Relaxed structures from a DFT study of MoCp(CO)2 adsorbed on Mo(110)

They can include metastable forms and reference structures, such as a clean host or a free molecule. Learned potentials proposed many of the starting structures, and made any amorphous part.

A slab (C7H5Mo101O2), relaxed in rev-vdW-DF2 with the first 50 atoms held:
115
Lattice="13.6343 0 0 -4.5448 12.8545 0 0 0 25" pbc="T T F"
Mo 0 0 6
Mo 2.727 0 6
Mo 5.454 0 6
Mo 8.181 0 6
Mo 10.907 0 6
Mo -0.909 2.571 6
Mo 1.818 2.571 6
Mo 4.545 2.571 6
Mo 7.272 2.571 6
Mo 9.998 2.571 6
Mo -1.818 5.142 6
Mo 0.909 5.142 6
Mo 3.636 5.142 6
Mo 6.363 5.142 6
Mo 9.089 5.142 6
Mo -2.727 7.713 6
Mo 0 7.713 6
Mo 2.727 7.713 6
Mo 5.454 7.713 6
Mo 8.181 7.713 6
Mo -3.636 10.284 6
Mo -0.909 10.284 6
Mo 1.818 10.284 6
Mo 4.545 10.284 6
Mo 7.272 10.284 6
Mo 0.909 1.286 8.226
Mo 3.636 1.286 8.226
Mo 6.363 1.286 8.226
Mo 9.089 1.286 8.226
Mo 11.816 1.286 8.226
Mo 0 3.856 8.226
Mo 2.727 3.856 8.226
Mo 5.454 3.856 8.226
Mo 8.181 3.856 8.226
Mo 10.907 3.856 8.226
Mo -0.909 6.427 8.226
Mo 1.818 6.427 8.226
Mo 4.545 6.427 8.226
Mo 7.272 6.427 8.226
Mo 9.999 6.427 8.226
Mo -1.818 8.998 8.226
Mo 0.909 8.998 8.226
Mo 3.636 8.998 8.226
Mo 6.363 8.998 8.226
Mo 9.089 8.998 8.226
Mo -2.727 11.569 8.226
Mo 0 11.569 8.226
Mo 2.727 11.569 8.226
Mo 5.454 11.569 8.226
Mo 8.181 11.569 8.226
Mo 0.013 0.017 10.435
Mo 10.932 0.035 10.416
Mo 10.01 2.589 10.435
Mo 2.712 7.692 10.431
Mo 5.434 7.69 10.446
Mo 1.804 10.258 10.448
Mo 2.732 0 10.456
Mo 5.464 -0.001 10.473
Mo 8.192 0.008 10.458
Mo -0.898 2.587 10.455
Mo 1.824 2.569 10.463
Mo 4.561 2.553 10.468
Mo 7.286 2.556 10.482
Mo 0.906 5.138 10.459
Mo 3.635 5.124 10.46
Mo 6.366 5.132 10.451
Mo 9.088 5.146 10.456
Mo 11.813 5.148 10.463
Mo -0.016 7.707 10.46
Mo 8.176 7.722 10.473
Mo 10.885 7.722 10.468
Mo -0.919 10.284 10.451
Mo 4.545 10.283 10.467
Mo 7.276 10.297 10.457
Mo 9.98 10.292 10.483
Mo 0.918 1.274 12.583
Mo 3.659 1.285 12.605
Mo 11.836 1.312 12.552
Mo 2.727 3.835 12.599
Mo 5.475 3.824 12.602
Mo 0.01 3.872 12.599
Mo 8.191 3.88 12.587
Mo 10.893 3.861 12.583
Mo -0.929 6.421 12.598
Mo 1.821 6.432 12.578
Mo 4.538 6.394 12.573
Mo 7.265 6.408 12.591
Mo 9.99 6.449 12.605
Mo 6.282 8.931 12.596
Mo -1.856 9.008 12.602
Mo 0.879 8.982 12.573
Mo 2.692 11.472 12.596
Mo -2.708 11.587 12.587
Mo -0.016 11.557 12.591
Mo 5.537 11.684 12.613
Mo 6.362 1.295 12.7
Mo 9.1 1.29 12.67
Mo 3.617 8.972 12.666
Mo 9.099 9.002 12.702
Mo 8.181 11.581 12.67
C 6.635 10.438 14.092
C 4.002 12.301 14.097
O 7.978 0.646 14.378
O 7.958 10.31 14.376
Mo 4.666 10.451 14.731
H 2.438 8.549 15.765
H 4.981 7.689 16.049
C 3.273 9.14 16.131
C 4.612 8.68 16.302
C 3.222 10.499 16.565
H 2.344 11.141 16.552
C 5.386 9.751 16.839
C 4.525 10.875 17.01
H 6.449 9.718 17.068
H 4.813 11.853 17.386

A slab (C7H5Mo101O2), relaxed in rev-vdW-DF2 with the first 50 atoms held:
115
Lattice="13.6343 0 0 -4.5448 12.8545 0 0 0 25" pbc="T T F"
Mo 0 0 6
Mo 2.727 0 6
Mo 5.454 0 6
Mo 8.181 0 6
Mo 10.907 0 6
Mo -0.909 2.571 6
Mo 1.818 2.571 6
Mo 4.545 2.571 6
Mo 7.272 2.571 6
Mo 9.998 2.571 6
Mo -1.818 5.142 6
Mo 0.909 5.142 6
Mo 3.636 5.142 6
Mo 6.363 5.142 6
Mo 9.089 5.142 6
Mo -2.727 7.713 6
Mo 0 7.713 6
Mo 2.727 7.713 6
Mo 5.454 7.713 6
Mo 8.181 7.713 6
Mo -3.636 10.284 6
Mo -0.909 10.284 6
Mo 1.818 10.284 6
Mo 4.545 10.284 6
Mo 7.272 10.284 6
Mo 0.909 1.286 8.226
Mo 3.636 1.286 8.226
Mo 6.363 1.286 8.226
Mo 9.089 1.286 8.226
Mo 11.816 1.286 8.226
Mo 0 3.856 8.226
Mo 2.727 3.856 8.226
Mo 5.454 3.856 8.226
Mo 8.181 3.856 8.226
Mo 10.907 3.856 8.226
Mo -0.909 6.427 8.226
Mo 1.818 6.427 8.226
Mo 4.545 6.427 8.226
Mo 7.272 6.427 8.226
Mo 9.999 6.427 8.226
Mo -1.818 8.998 8.226
Mo 0.909 8.998 8.226
Mo 3.636 8.998 8.226
Mo 6.363 8.998 8.226
Mo 9.089 8.998 8.226
Mo -2.727 11.569 8.226
Mo 0 11.569 8.226
Mo 2.727 11.569 8.226
Mo 5.454 11.569 8.226
Mo 8.181 11.569 8.226
Mo 1.832 2.596 10.447
Mo -1.798 5.165 10.446
Mo 0.924 5.163 10.431
Mo 7.26 10.265 10.435
Mo 3.622 12.838 10.435
Mo 6.338 12.819 10.416
Mo 2.716 0.001 10.473
Mo 5.449 0 10.456
Mo -0.909 2.571 10.467
Mo 4.555 2.571 10.451
Mo 7.29 2.563 10.483
Mo 9.994 2.557 10.457
Mo 3.652 5.148 10.461
Mo 6.385 5.133 10.468
Mo 9.094 5.132 10.473
Mo -2.73 7.722 10.451
Mo 0.001 7.731 10.461
Mo 2.73 7.717 10.459
Mo 5.457 7.707 10.463
Mo 8.182 7.708 10.456
Mo -0.925 10.302 10.468
Mo 1.811 10.285 10.463
Mo 4.534 10.268 10.455
Mo 9.984 10.299 10.482
Mo 9.078 12.846 10.457
Mo 11.734 1.171 12.613
Mo 3.652 1.298 12.591
Mo 6.343 1.268 12.587
Mo 0.944 1.383 12.596
Mo 5.491 3.847 12.602
Mo 2.757 3.873 12.573
Mo 10.987 3.923 12.595
Mo 1.814 6.422 12.578
Mo 4.565 6.434 12.598
Mo 7.28 6.406 12.605
Mo 10.005 6.446 12.591
Mo -0.903 6.46 12.573
Mo -1.839 9.03 12.602
Mo 0.908 9.019 12.598
Mo 3.625 8.983 12.599
Mo 6.377 8.994 12.583
Mo 9.079 8.975 12.587
Mo 5.434 11.542 12.552
Mo -0.023 11.569 12.605
Mo 2.718 11.58 12.583
Mo 9.089 1.274 12.669
Mo 0.018 3.882 12.667
Mo 8.171 3.852 12.702
Mo -2.727 11.559 12.7
Mo 8.17 11.565 12.67
C 13.27 0.554 14.096
C 10.635 2.418 14.092
O 9.312 2.545 14.376
O 9.292 12.207 14.377
Mo 12.603 2.403 14.732
H 1.359 4.062 15.818
H -1.069 5.228 15.98
C 0.446 3.586 16.165
C -0.834 4.205 16.263
C 0.317 2.241 16.629
H 1.112 1.5 16.672
C 11.881 3.247 16.786
C 12.594 2.035 17.021
H 10.822 3.41 16.967
H 12.175 1.108 17.405

A slab (C7H5Mo101O2), relaxed in rev-vdW-DF2 with the first 50 atoms held:
115
Lattice="13.6343 0 0 -4.5448 12.8545 0 0 0 25" pbc="T T F"
Mo 0 0 6
Mo 2.727 0 6
Mo 5.454 0 6
Mo 8.181 0 6
Mo 10.907 0 6
Mo -0.909 2.571 6
Mo 1.818 2.571 6
Mo 4.545 2.571 6
Mo 7.272 2.571 6
Mo 9.998 2.571 6
Mo -1.818 5.142 6
Mo 0.909 5.142 6
Mo 3.636 5.142 6
Mo 6.363 5.142 6
Mo 9.089 5.142 6
Mo -2.727 7.713 6
Mo 0 7.713 6
Mo 2.727 7.713 6
Mo 5.454 7.713 6
Mo 8.181 7.713 6
Mo -3.636 10.284 6
Mo -0.909 10.284 6
Mo 1.818 10.284 6
Mo 4.545 10.284 6
Mo 7.272 10.284 6
Mo 0.909 1.286 8.226
Mo 3.636 1.286 8.226
Mo 6.363 1.286 8.226
Mo 9.089 1.286 8.226
Mo 11.816 1.286 8.226
Mo 0 3.856 8.226
Mo 2.727 3.856 8.226
Mo 5.454 3.856 8.226
Mo 8.181 3.856 8.226
Mo 10.907 3.856 8.226
Mo -0.909 6.427 8.226
Mo 1.818 6.427 8.226
Mo 4.545 6.427 8.226
Mo 7.272 6.427 8.226
Mo 9.999 6.427 8.226
Mo -1.818 8.998 8.226
Mo 0.909 8.998 8.226
Mo 3.636 8.998 8.226
Mo 6.363 8.998 8.226
Mo 9.089 8.998 8.226
Mo -2.727 11.569 8.226
Mo 0 11.569 8.226
Mo 2.727 11.569 8.226
Mo 5.454 11.569 8.226
Mo 8.181 11.569 8.226
Mo 7.247 2.525 10.403
Mo 4.527 2.554 10.439
Mo 9.125 5.18 10.403
Mo -2.703 7.747 10.43
Mo 8.191 7.735 10.44
Mo 0.885 12.82 10.43
Mo 8.172 -0.001 10.483
Mo 10.889 0.02 10.47
Mo 13.619 0.011 10.462
Mo 1.81 2.574 10.456
Mo 9.997 2.572 10.483
Mo 12.7 2.582 10.47
Mo 0.915 5.135 10.452
Mo 3.648 5.137 10.471
Mo 6.379 5.13 10.477
Mo -1.82 5.15 10.483
Mo 0.015 7.709 10.463
Mo 2.75 7.696 10.465
Mo 5.463 7.702 10.471
Mo -3.637 10.299 10.456
Mo -0.907 10.282 10.463
Mo 1.826 10.271 10.463
Mo 4.553 10.28 10.452
Mo 7.266 10.29 10.456
Mo -1.832 12.851 10.456
Mo 8.204 3.84 12.499
Mo 0.886 1.294 12.592
Mo 3.63 1.271 12.572
Mo 6.315 1.285 12.617
Mo 11.77 1.319 12.616
Mo -0.008 3.873 12.596
Mo 2.716 3.855 12.61
Mo 1.876 6.411 12.596
Mo -0.851 6.452 12.573
Mo 9.982 6.472 12.617
Mo 3.67 8.95 12.595
Mo -1.809 9.001 12.584
Mo 0.912 8.996 12.597
Mo 6.361 9.01 12.61
Mo 9.101 9.008 12.572
Mo 2.723 11.506 12.573
Mo -2.735 11.574 12.592
Mo 0 11.559 12.584
Mo 5.436 11.572 12.596
Mo 8.166 11.588 12.592
Mo 9.07 1.236 12.725
Mo 5.39 3.796 12.658
Mo 10.948 3.892 12.724
Mo 4.599 6.391 12.711
Mo 7.307 6.506 12.658
C 7.013 2.888 14.029
C 8.703 5.28 14.032
O 7.462 1.658 14.38
O 10.011 5.27 14.384
Mo 6.817 4.819 14.713
H 4.867 6.774 16.095
H 4.322 4.137 16.352
C 5.58 5.996 16.358
C 5.292 4.605 16.501
C 6.966 6.185 16.626
H 7.502 7.13 16.582
C 6.503 3.939 16.862
C 7.538 4.912 16.939
H 6.618 2.87 17.026
H 8.582 4.723 17.175

A slab (C7H5Mo101O2), relaxed in rev-vdW-DF2 with the first 50 atoms held:
115
Lattice="13.6343 0 0 -4.5448 12.8545 0 0 0 25" pbc="T T F"
Mo 0 0 6
Mo 2.727 0 6
Mo 5.454 0 6
Mo 8.181 0 6
Mo 10.907 0 6
Mo -0.909 2.571 6
Mo 1.818 2.571 6
Mo 4.545 2.571 6
Mo 7.272 2.571 6
Mo 9.998 2.571 6
Mo -1.818 5.142 6
Mo 0.909 5.142 6
Mo 3.636 5.142 6
Mo 6.363 5.142 6
Mo 9.089 5.142 6
Mo -2.727 7.713 6
Mo 0 7.713 6
Mo 2.727 7.713 6
Mo 5.454 7.713 6
Mo 8.181 7.713 6
Mo -3.636 10.284 6
Mo -0.909 10.284 6
Mo 1.818 10.284 6
Mo 4.545 10.284 6
Mo 7.272 10.284 6
Mo 0.909 1.286 8.226
Mo 3.636 1.286 8.226
Mo 6.363 1.286 8.226
Mo 9.089 1.286 8.226
Mo 11.816 1.286 8.226
Mo 0 3.856 8.226
Mo 2.727 3.856 8.226
Mo 5.454 3.856 8.226
Mo 8.181 3.856 8.226
Mo 10.907 3.856 8.226
Mo -0.909 6.427 8.226
Mo 1.818 6.427 8.226
Mo 4.545 6.427 8.226
Mo 7.272 6.427 8.226
Mo 9.999 6.427 8.226
Mo -1.818 8.998 8.226
Mo 0.909 8.998 8.226
Mo 3.636 8.998 8.226
Mo 6.363 8.998 8.226
Mo 9.089 8.998 8.226
Mo -2.727 11.569 8.226
Mo 0 11.569 8.226
Mo 2.727 11.569 8.226
Mo 5.454 11.569 8.226
Mo 8.181 11.569 8.226
Mo 2.737 0.023 10.439
Mo 5.478 0.034 10.43
Mo 9.065 5.107 10.43
Mo 8.163 7.696 10.439
Mo 10.883 7.667 10.403
Mo -0.874 10.322 10.403
Mo -0.901 2.567 10.452
Mo 1.812 2.577 10.456
Mo 4.543 2.586 10.456
Mo 7.274 2.57 10.463
Mo 10.007 2.558 10.463
Mo 6.348 5.138 10.456
Mo 11.808 5.141 10.483
Mo 0.891 5.162 10.47
Mo 3.62 5.153 10.462
Mo -0.001 7.713 10.483
Mo 2.702 7.723 10.469
Mo 5.446 7.716 10.456
Mo -3.62 10.272 10.477
Mo 1.816 10.292 10.483
Mo 4.551 10.277 10.452
Mo 7.284 10.278 10.471
Mo -4.536 12.844 10.471
Mo 6.386 12.838 10.465
Mo 3.651 12.851 10.463
Mo -1.795 8.982 12.498
Mo 11.851 1.236 12.596
Mo 0.907 1.296 12.61
Mo 3.648 1.296 12.572
Mo 6.372 1.289 12.584
Mo 9.093 1.283 12.597
Mo 8.181 3.847 12.584
Mo 10.904 3.793 12.573
Mo -0.018 3.858 12.596
Mo 2.712 3.876 12.592
Mo 5.446 3.862 12.592
Mo 4.521 6.435 12.592
Mo 7.266 6.413 12.572
Mo 9.951 6.428 12.617
Mo 1.771 6.46 12.616
Mo 3.628 9.014 12.596
Mo 6.351 8.996 12.61
Mo -0.016 11.614 12.617
Mo 2.785 11.594 12.573
Mo 5.511 11.553 12.595
Mo -0.929 6.378 12.724
Mo 9.026 8.938 12.658
Mo 0.949 9.033 12.724
Mo 8.234 11.53 12.712
Mo -2.691 11.65 12.658
C 10.649 8.031 14.031
C -1.295 10.422 14.029
O 11.095 6.801 14.383
O 0.015 10.409 14.38
Mo -3.181 9.963 14.712
H 8.043 11.332 16.078
C 8.973 10.835 16.346
H -3.182 12.521 16.391
H 8.358 8.685 16.526
C -3.392 11.463 16.521
C 9.136 9.441 16.595
C -3.127 9.206 16.926
C -2.446 10.454 16.881
H -1.386 10.611 17.065
H -2.683 8.24 17.153
